Relaxed structures from a DFT study of these cases:
- H2O adsorbed on a full inhibitor layer of trichloro(propyl)silane (bound by Si(nPr)Cl3 + H* → SiC3H7Cl2* + HCl; 2.5 per nm²) on amorphous HfO2 with 6.7 OH per nm²
- the reaction C3H7Cl2OSi* + H2O → C3H8Cl2OSi + OH* at a full inhibitor layer of trichloro(propyl)silane (bound by Si(nPr)Cl3 + H* → SiC3H7Cl2* + HCl; 2.5 per nm²) on amorphous HfO2 with 6.7 OH per nm²
- the reaction C3H7Cl2Si* + H2O → C3H8Cl2OSi + H* at a full inhibitor layer of trichloro(propyl)silane (bound by Si(nPr)Cl3 + H* → SiC3H7Cl2* + HCl; 2.5 per nm²) on amorphous HfO2 with 6.7 OH per nm²

They can include metastable forms and reference structures, such as a clean host or a free molecule. Learned potentials proposed many of the starting structures, and made any amorphous part.

A slab (C9Cl6H34Hf28O64Si3), relaxed in r2SCAN+rVV10 with the first 49 atoms held:
144
Lattice="11.0452 0 0 -0.3012 10.8186 0 0 0 32.5" pbc="T T F"
H 3.936 6.808 6
O 4.147 7.473 6.655
H 0.503 1.544 7.021
H 2.618 3.776 7.005
O 1.034 0.885 7.479
O 1.971 3.436 7.627
H 6.892 8.544 7.691
O 1.544 9.102 7.869
O 9.528 8.735 8.066
Hf 3.057 7.979 8.209
H 4.377 10.627 8.22
O 2.018 6.307 8.3
O 4.565 9.685 8.312
O 6.901 8.257 8.61
Hf -0.088 9.996 8.559
O 10.165 4.413 8.75
Hf 2.333 1.742 8.914
O 4.261 1.958 8.916
Hf 1.026 4.792 8.981
H 6.879 6.044 8.958
O 9.872 0.572 9.287
O 6.962 5.309 9.578
O 7.571 2.533 9.751
Hf 8.725 8.243 9.782
O 1.72 0.124 9.932
Hf 5.617 9.168 10.042
O 1.548 3.061 10.13
Hf 8.717 4.309 10.109
O 3.958 7.954 10.117
Hf 5.618 2.347 10.356
O 9.403 6.454 10.389
O 10.53 9.066 10.431
O 5.564 0.263 10.567
Hf 8.797 1.012 10.78
O 7.66 9.826 10.836
O 0.983 5.385 10.872
O 5.046 4.194 10.951
O 6.887 7.56 10.973
O 9.74 2.813 11.216
Hf 6.206 5.764 11.69
O 1.466 8.172 11.661
Hf 0.733 10.249 11.7
Hf -0.152 6.857 11.828
Hf 0.517 3.438 11.92
O 7.726 4.499 11.956
O 4.279 2.079 12.061
O 6.846 1.814 12.203
Hf 3.387 7.977 12.179
O 5.192 9.052 12.168
O 9.958 0.157 12.258
O 0.976 1.471 12.338
O 4.172 6.11 12.331
O 10.298 5.037 12.591
O 2.791 10.164 12.553
Hf 5.169 0.303 12.651
Hf 4.017 4.008 12.751
O 9.406 8.094 12.784
Hf 7.377 8.717 12.758
O 2.091 3.808 13.184
O 6.761 6.88 13.475
O 6.669 10.458 13.54
Hf 7.483 3.109 13.617
O 5.756 4.218 13.612
O 0.452 9.899 13.723
O 0.399 6.876 13.9
Hf 10.777 1.06 13.986
O 8.847 1.702 14.245
O -0.075 3.148 14.215
O 3.047 8.114 14.231
O 4.338 0.247 14.519
Hf 10.23 5.144 14.573
Hf 10.161 8.577 14.732
Hf 2.229 10.092 14.741
O 8.289 4.678 14.787
O 7.975 8.762 14.841
H 5.787 4.894 14.857
O 3.225 5.136 14.981
O 1.568 1.21 15.09
O 6.541 1.868 15.11
Hf 7.933 0.121 15.231
Hf 1.856 3.327 15.177
Hf 1.976 6.794 15.346
O 3.852 2.837 15.437
Hf 7.428 6.696 15.385
O 9.661 10.506 15.393
O 9.474 6.828 15.612
O 0.802 5.067 15.753
O 5.873 5.34 15.787
O 1.023 8.595 15.844
Hf 4.96 1.274 16.127
O 6.034 10.486 16.536
H 5.985 9.517 16.725
Hf 4.246 4.638 16.756
O 6.472 7.779 16.797
O 3.088 10.615 16.835
O 3.172 6.52 17.037
H 8.014 2.258 17.099
O 8.296 1.334 17.178
H 5.784 7.335 17.306
O 2.387 3.771 17.444
H -0.027 10.686 17.455
H 9.185 1.357 17.555
O 5.191 2.826 17.558
Cl 10.675 2.96 17.56
H 3.308 7.012 17.856
H 9.758 8.574 17.901
Cl 8.068 5.074 18.089
H 1.125 8.542 18.25
H 8.784 9.959 18.414
Si 2.816 10.178 18.361
H 5.466 2.799 18.482
Si 1.188 4.013 18.481
O 5.084 5.434 18.487
C -0.091 10.291 18.473
C 9.712 9.413 18.603
Cl 0.555 5.959 18.709
C 1.168 9.486 18.802
Cl 4.191 8.741 18.99
H 0.136 0.335 19.146
Si 6.417 5.362 19.34
Cl 3.631 0.95 19.579
H 9.645 8.984 19.606
H 6.822 7.692 19.756
H 1.2 9.225 19.866
H 1.43 2.247 20.093
C 1.32 3.33 20.19
C 6.801 6.814 20.413
Cl 6.393 3.638 20.519
H 8.948 6.644 20.498
H 10.233 3.388 20.57
H 2.252 3.687 20.647
C 0.117 3.654 21.086
H 5.951 6.957 21.092
C 8.111 6.718 21.201
H 0.067 4.731 21.26
H 8.284 8.85 21.56
H 8.125 5.795 21.79
C 8.312 7.914 22.123
H 0.203 1.834 22.264
C 0.189 2.915 22.417
H 9.27 7.861 22.643
H 7.523 7.963 22.876
H 1.096 3.184 22.963
H 10.376 3.154 23.048

A slab (C9Cl6H34Hf28O64Si3), relaxed in r2SCAN+rVV10 with the first 49 atoms held:
144
Lattice="11.0452 0 0 -0.3012 10.8186 0 0 0 32.5" pbc="T T F"
H 3.936 6.808 6
O 4.147 7.473 6.655
H 0.503 1.544 7.021
H 2.618 3.776 7.005
O 1.034 0.885 7.479
O 1.971 3.436 7.627
H 6.892 8.544 7.691
O 1.544 9.102 7.869
O 9.528 8.735 8.066
Hf 3.057 7.979 8.209
H 4.377 10.627 8.22
O 2.018 6.307 8.3
O 4.565 9.685 8.312
O 6.901 8.257 8.61
Hf -0.088 9.996 8.559
O 10.165 4.413 8.75
Hf 2.333 1.742 8.914
O 4.261 1.958 8.916
Hf 1.026 4.792 8.981
H 6.879 6.044 8.958
O 9.872 0.572 9.287
O 6.962 5.309 9.578
O 7.571 2.533 9.751
Hf 8.725 8.243 9.782
O 1.72 0.124 9.932
Hf 5.617 9.168 10.042
O 1.548 3.061 10.13
Hf 8.717 4.309 10.109
O 3.958 7.954 10.117
Hf 5.618 2.347 10.356
O 9.403 6.454 10.389
O 10.53 9.066 10.431
O 5.564 0.263 10.567
Hf 8.797 1.012 10.78
O 7.66 9.826 10.836
O 0.983 5.385 10.872
O 5.046 4.194 10.951
O 6.887 7.56 10.973
O 9.74 2.813 11.216
Hf 6.206 5.764 11.69
O 1.466 8.172 11.661
Hf 0.733 10.249 11.7
Hf -0.152 6.857 11.828
Hf 0.517 3.438 11.92
O 7.726 4.499 11.956
O 4.279 2.079 12.061
O 6.846 1.814 12.203
Hf 3.387 7.977 12.179
O 5.192 9.052 12.168
O 9.978 0.153 12.243
O 0.987 1.479 12.343
O 4.171 6.111 12.329
O 10.299 5.031 12.591
O 2.795 10.164 12.556
Hf 5.171 0.3 12.65
Hf 4.015 4.005 12.752
O 9.406 8.095 12.786
Hf 7.375 8.722 12.764
O 2.083 3.831 13.179
O 6.758 6.888 13.478
Hf 7.481 3.117 13.613
O 5.758 4.237 13.601
O 6.665 10.461 13.556
O 0.457 9.902 13.723
O 0.398 6.873 13.901
Hf 10.785 1.06 13.978
O 8.848 1.697 14.19
O -0.082 3.142 14.249
O 3.04 8.105 14.237
O 4.354 0.22 14.53
Hf 10.223 5.15 14.57
Hf 10.159 8.584 14.732
Hf 2.23 10.082 14.749
O 8.285 4.68 14.791
H 5.783 4.906 14.846
O 7.979 8.772 14.845
O 3.212 5.155 14.987
O 1.57 1.217 15.1
O 6.552 1.889 15.127
Hf 7.952 0.152 15.234
Hf 1.856 3.331 15.176
O 3.878 2.855 15.383
Hf 7.431 6.702 15.388
Hf 1.958 6.788 15.355
O 9.67 10.516 15.385
O 9.473 6.833 15.611
O 0.775 5.052 15.759
O 5.865 5.344 15.781
O 1.019 8.597 15.834
Hf 4.951 1.284 16.114
O 6.1 10.573 16.608
Hf 4.239 4.635 16.741
O 6.529 7.763 16.84
H 6.035 9.618 16.835
O 3.075 10.602 16.837
O 8.55 1.459 17.078
H 8.111 2.32 17.141
O 3.129 6.495 17.083
H 9.482 1.618 17.284
O 2.332 3.737 17.347
H 5.851 7.324 17.366
O 5.08 2.787 17.594
H -0.064 10.629 17.786
H 3.342 7.017 17.866
H 10.272 9.051 17.983
Cl 8.064 4.899 18.075
H 1.333 8.223 18.19
Si 2.762 10.108 18.343
H 5.367 2.762 18.516
O 5.101 5.406 18.463
C -0.14 9.791 18.485
Si 1.464 4.045 18.673
Cl 0.346 5.781 18.684
C 1.239 9.157 18.744
Cl 0.022 2.554 18.775
Cl 4.316 8.863 18.986
Si 6.427 5.27 19.324
Cl 3.219 0.912 19.61
H 9.259 10.688 19.593
H 6.847 7.597 19.753
H 1.342 8.888 19.802
C 10.231 10.227 19.779
H 3.354 3.485 20.117
C 2.487 4.142 20.211
H 2.887 5.165 20.227
H 0.103 0.128 20.323
C 6.821 6.713 20.401
H 10.076 9.363 20.43
Cl 6.326 3.554 20.509
H 8.968 6.61 20.535
H 5.956 6.846 21.064
C 8.112 6.618 21.217
H 1.353 2.831 21.493
C 1.738 3.855 21.515
H 0.865 4.511 21.592
H 8.176 8.733 21.693
H 8.145 5.667 21.758
C 8.238 7.771 22.205
H 3.5 3.373 22.679
C 2.636 4.039 22.732
H 9.188 7.736 22.742
H 3.013 5.063 22.787
H 7.433 7.739 22.943
H 2.102 3.826 23.658

A slab (C9Cl6H32Hf28O63Si3), relaxed in r2SCAN+rVV10 with the first 49 atoms held:
141
Lattice="11.0452 0 0 -0.3012 10.8186 0 0 0 32.5" pbc="T T F"
H 3.936 6.808 6
O 4.147 7.473 6.655
H 0.503 1.544 7.021
H 2.618 3.776 7.005
O 1.034 0.885 7.479
O 1.971 3.436 7.627
H 6.892 8.544 7.691
O 1.544 9.102 7.869
O 9.528 8.735 8.066
Hf 3.057 7.979 8.209
H 4.377 10.627 8.22
O 2.018 6.307 8.3
O 4.565 9.685 8.312
O 6.901 8.257 8.61
Hf -0.088 9.996 8.559
O 10.165 4.413 8.75
Hf 2.333 1.742 8.914
O 4.261 1.958 8.916
Hf 1.026 4.792 8.981
H 6.879 6.044 8.958
O 9.872 0.572 9.287
O 6.962 5.309 9.578
O 7.571 2.533 9.751
Hf 8.725 8.243 9.782
O 1.72 0.124 9.932
Hf 5.617 9.168 10.042
O 1.548 3.061 10.13
Hf 8.717 4.309 10.109
O 3.958 7.954 10.117
Hf 5.618 2.347 10.356
O 9.403 6.454 10.389
O 10.53 9.066 10.431
O 5.564 0.263 10.567
Hf 8.797 1.012 10.78
O 7.66 9.826 10.836
O 0.983 5.385 10.872
O 5.046 4.194 10.951
O 6.887 7.56 10.973
O 9.74 2.813 11.216
Hf 6.206 5.764 11.69
O 1.466 8.172 11.661
Hf 0.733 10.249 11.7
Hf -0.152 6.857 11.828
Hf 0.517 3.438 11.92
O 7.726 4.499 11.956
O 4.279 2.079 12.061
O 6.846 1.814 12.203
Hf 3.387 7.977 12.179
O 5.192 9.052 12.168
O 9.951 0.161 12.268
O 0.979 1.467 12.331
O 4.173 6.112 12.33
Hf 5.148 0.301 12.647
O 10.294 5.04 12.589
O 2.8 10.177 12.562
Hf 7.382 8.698 12.747
Hf 4.019 4.01 12.753
O 9.407 8.097 12.773
O 2.095 3.821 13.171
O 6.758 6.876 13.476
O 6.673 10.453 13.508
Hf 7.477 3.125 13.619
O 5.755 4.227 13.615
O 0.46 9.901 13.724
O 0.386 6.886 13.901
Hf 10.789 1.064 13.988
O -0.067 3.149 14.187
O 3.04 8.108 14.228
O 8.858 1.723 14.264
O 4.394 0.192 14.556
Hf 10.211 5.148 14.57
Hf 10.157 8.585 14.729
O 8.27 4.695 14.781
O 7.972 8.769 14.819
Hf 2.24 10.09 14.756
H 5.757 4.915 14.879
O 3.209 5.143 14.993
Hf 7.925 0.123 15.148
O 1.587 1.204 15.079
O 6.557 1.862 15.098
Hf 1.85 3.327 15.169
Hf 1.958 6.793 15.347
O 3.865 2.841 15.404
Hf 7.412 6.705 15.4
O 9.645 10.517 15.38
O 9.462 6.84 15.604
O 0.785 5.067 15.732
O 5.834 5.363 15.802
O 1.026 8.61 15.842
Hf 4.969 1.314 16.131
O 6.25 10.673 16.701
Hf 4.207 4.653 16.782
O 6.474 7.838 16.782
H 6.172 9.716 16.93
O 3.139 10.633 16.859
O 3.108 6.505 17.067
H 5.777 7.422 17.303
Cl 10.517 2.87 17.436
O 2.301 3.713 17.377
H 0.063 10.771 17.415
O 5.11 2.843 17.576
H 3.238 6.997 17.887
H 9.682 8.766 17.928
Cl 8.044 5.153 18.078
H 1.093 8.579 18.245
H 8.844 10.273 18.335
Si 1.035 3.908 18.366
Si 2.839 10.185 18.382
C -0.029 10.403 18.44
H 5.475 2.833 18.47
O 5.063 5.458 18.489
Cl 0.45 5.87 18.649
C 9.702 9.644 18.583
C 1.17 9.524 18.793
Cl 4.19 8.718 18.99
H 0.255 0.467 19.086
Si 6.402 5.378 19.341
Cl 3.665 0.926 19.629
H 9.565 9.282 19.606
H 6.647 7.691 19.736
H 1.177 9.27 19.86
H 1.386 2.149 19.987
C 1.178 3.218 20.072
H 8.921 6.814 20.338
H 10.096 3.041 20.422
Cl 6.356 3.604 20.448
C 6.762 6.839 20.417
H 2.062 3.661 20.548
C -0.069 3.443 20.935
H 10.796 4.515 21.049
C 8.138 6.928 21.094
H 5.958 6.93 21.156
H 8.246 7.941 21.494
H 8.385 4.901 21.851
H 0.211 1.716 22.22
C 8.358 5.926 22.22
C 0.062 2.795 22.308
H 9.305 6.121 22.728
H 10.212 2.962 22.91
H 0.916 3.204 22.852
H 7.56 5.988 22.964

A slab (C6Cl4H26Hf28O63Si2), relaxed in r2SCAN+rVV10 with the first 49 atoms held:
129
Lattice="11.0452 0 0 -0.3012 10.8186 0 0 0 32.5" pbc="T T F"
H 3.936 6.808 6
O 4.147 7.473 6.655
H 0.503 1.544 7.021
H 2.618 3.776 7.005
O 1.034 0.885 7.479
O 1.971 3.436 7.627
H 6.892 8.544 7.691
O 1.544 9.102 7.869
O 9.528 8.735 8.066
Hf 3.057 7.979 8.209
H 4.377 10.627 8.22
O 2.018 6.307 8.3
O 4.565 9.685 8.312
O 6.901 8.257 8.61
Hf -0.088 9.996 8.559
O 10.165 4.413 8.75
Hf 2.333 1.742 8.914
O 4.261 1.958 8.916
Hf 1.026 4.792 8.981
H 6.879 6.044 8.958
O 9.872 0.572 9.287
O 6.962 5.309 9.578
O 7.571 2.533 9.751
Hf 8.725 8.243 9.782
O 1.72 0.124 9.932
Hf 5.617 9.168 10.042
O 1.548 3.061 10.13
Hf 8.717 4.309 10.109
O 3.958 7.954 10.117
Hf 5.618 2.347 10.356
O 9.403 6.454 10.389
O 10.53 9.066 10.431
O 5.564 0.263 10.567
Hf 8.797 1.012 10.78
O 7.66 9.826 10.836
O 0.983 5.385 10.872
O 5.046 4.194 10.951
O 6.887 7.56 10.973
O 9.74 2.813 11.216
Hf 6.206 5.764 11.69
O 1.466 8.172 11.661
Hf 0.733 10.249 11.7
Hf -0.152 6.857 11.828
Hf 0.517 3.438 11.92
O 7.726 4.499 11.956
O 4.279 2.079 12.061
O 6.846 1.814 12.203
Hf 3.387 7.977 12.179
O 5.192 9.052 12.168
O 9.952 0.161 12.268
O 0.98 1.467 12.335
O 4.17 6.11 12.33
Hf 5.148 0.302 12.649
O 10.292 5.036 12.588
O 2.798 10.179 12.565
Hf 7.378 8.697 12.745
Hf 4.027 4.011 12.765
O 9.403 8.092 12.78
O 2.098 3.827 13.164
O 6.732 6.882 13.467
O 6.679 10.453 13.503
Hf 7.474 3.12 13.618
O 5.759 4.224 13.642
O 0.46 9.896 13.722
O 0.388 6.879 13.893
Hf 10.791 1.06 13.99
O -0.063 3.144 14.194
O 3.047 8.108 14.223
O 8.86 1.722 14.27
O 4.406 0.174 14.56
Hf 10.221 5.14 14.569
Hf 10.163 8.58 14.734
O 8.271 4.698 14.798
O 7.956 8.756 14.825
Hf 2.243 10.084 14.753
H 5.777 4.895 14.969
O 3.213 5.136 14.999
Hf 7.928 0.116 15.148
O 1.586 1.194 15.084
O 6.559 1.846 15.09
Hf 1.858 3.323 15.165
Hf 1.967 6.781 15.329
O 3.86 2.817 15.397
Hf 7.439 6.684 15.376
O 9.644 10.507 15.378
O 9.478 6.827 15.603
O 0.787 5.065 15.733
O 1.029 8.605 15.835
O 5.864 5.354 15.878
Hf 4.97 1.319 16.132
O 6.278 10.689 16.727
Hf 4.192 4.65 16.828
O 3.176 10.624 16.871
O 3.106 6.539 17.047
O 6.765 7.67 16.977
H 6.214 9.773 17.058
O 2.263 3.676 17.343
H 0.182 10.77 17.441
Cl 10.428 2.926 17.519
O 5.154 2.844 17.562
H 6.227 7.2 17.622
H 3.197 7.072 17.843
H 9.762 8.788 17.915
H 1.171 8.55 18.249
H 8.953 10.301 18.345
Si 1.034 3.89 18.375
Si 2.927 10.153 18.393
H 5.496 2.971 18.451
C 0.078 10.39 18.461
C 9.798 9.651 18.587
O 4.768 5.171 18.667
Cl 0.465 5.849 18.699
C 1.264 9.486 18.811
Cl 4.327 8.694 18.945
H 0.373 0.446 19.118
H 4.554 5.918 19.225
H 9.649 9.273 19.602
Cl 3.777 0.872 19.655
H 1.498 2.101 19.909
H 1.262 9.221 19.874
C 1.288 3.164 20.049
H 2.208 3.597 20.461
H 10.245 2.967 20.565
C 0.121 3.338 21.025
H -0.043 4.401 21.22
H 0.497 1.53 22.162
C 0.369 2.601 22.336
H 1.276 2.966 22.823
H 10.583 2.731 23.03

A slab (C6Cl4H26Hf28O63Si2), relaxed in r2SCAN+rVV10 with the first 49 atoms held:
129
Lattice="11.0452 0 0 -0.3012 10.8186 0 0 0 32.5" pbc="T T F"
H 3.936 6.808 6
O 4.146 7.474 6.655
H 0.503 1.544 7.021
H 2.618 3.776 7.005
O 1.034 0.885 7.479
O 1.971 3.436 7.627
H 6.892 8.544 7.691
O 1.544 9.102 7.87
O 9.528 8.735 8.066
Hf 3.057 7.979 8.209
H 4.377 10.627 8.22
O 2.018 6.307 8.3
O 4.565 9.685 8.312
O 6.901 8.256 8.61
Hf -0.088 9.996 8.558
O 10.165 4.413 8.75
Hf 2.333 1.742 8.914
O 4.261 1.958 8.916
Hf 1.026 4.792 8.981
H 6.879 6.044 8.958
O 9.872 0.572 9.287
O 6.962 5.309 9.578
O 7.57 2.533 9.751
Hf 8.725 8.243 9.782
O 1.72 0.124 9.932
Hf 5.617 9.168 10.042
O 1.548 3.061 10.13
Hf 8.717 4.309 10.109
O 3.958 7.954 10.117
Hf 5.618 2.347 10.356
O 9.403 6.454 10.39
O 10.53 9.066 10.431
O 5.564 0.263 10.567
Hf 8.797 1.012 10.78
O 7.66 9.826 10.836
O 0.983 5.385 10.872
O 5.046 4.194 10.951
O 6.887 7.56 10.973
O 9.74 2.813 11.216
Hf 6.206 5.764 11.69
O 1.466 8.172 11.661
Hf 0.732 10.249 11.7
Hf -0.152 6.857 11.828
Hf 0.517 3.438 11.92
O 7.726 4.499 11.956
O 4.279 2.08 12.061
O 6.846 1.814 12.203
Hf 3.387 7.977 12.179
O 5.192 9.052 12.168
O 9.951 0.161 12.269
O 0.979 1.467 12.335
O 4.171 6.11 12.329
Hf 5.147 0.302 12.649
O 10.292 5.035 12.588
O 2.798 10.179 12.564
Hf 7.379 8.697 12.744
Hf 4.026 4.012 12.765
O 9.404 8.092 12.779
O 2.098 3.824 13.164
O 6.733 6.882 13.467
O 6.677 10.453 13.504
Hf 7.473 3.12 13.618
O 5.758 4.222 13.644
O 0.46 9.897 13.722
O 0.388 6.879 13.894
Hf 10.79 1.06 13.99
O -0.064 3.144 14.197
O 3.046 8.109 14.223
O 8.859 1.721 14.269
O 4.402 0.178 14.561
Hf 10.221 5.14 14.57
Hf 10.163 8.58 14.734
O 8.27 4.698 14.797
O 7.957 8.757 14.823
Hf 2.243 10.085 14.753
H 5.778 4.894 14.971
O 3.214 5.135 14.998
Hf 7.928 0.116 15.148
O 1.585 1.194 15.087
O 6.559 1.847 15.091
Hf 1.858 3.323 15.166
Hf 1.967 6.782 15.33
O 3.86 2.818 15.404
Hf 7.437 6.685 15.375
O 9.644 10.507 15.379
O 9.477 6.827 15.603
O 0.787 5.065 15.734
O 1.028 8.605 15.835
O 5.865 5.353 15.88
Hf 4.971 1.318 16.134
O 6.277 10.685 16.725
Hf 4.193 4.649 16.828
O 3.178 10.623 16.874
O 3.107 6.538 17.046
O 6.756 7.678 16.97
H 6.214 9.765 17.049
O 2.26 3.677 17.344
H 0.181 10.779 17.437
Cl 10.421 2.939 17.527
O 5.154 2.843 17.566
H 6.218 7.21 17.616
H 3.192 7.067 17.845
H 9.742 8.817 17.94
H 1.158 8.561 18.245
Si 1.034 3.897 18.377
Si 2.925 10.152 18.395
H 8.954 10.345 18.359
H 5.495 2.968 18.456
C 0.08 10.409 18.461
C 9.792 9.687 18.603
O 4.768 5.171 18.668
Cl 0.471 5.858 18.699
C 1.258 9.494 18.809
Cl 4.318 8.688 18.951
H 0.389 0.47 19.112
H 4.547 5.918 19.224
H 9.644 9.322 19.623
Cl 3.777 0.869 19.659
H 1.515 2.117 19.92
H 1.253 9.227 19.872
C 1.295 3.178 20.053
H 2.212 3.621 20.46
H 10.258 2.952 20.582
C 0.13 3.347 21.032
H -0.051 4.41 21.211
H 0.545 1.565 22.195
C 0.396 2.636 22.352
H 1.297 3.027 22.831
H 10.609 2.761 23.047
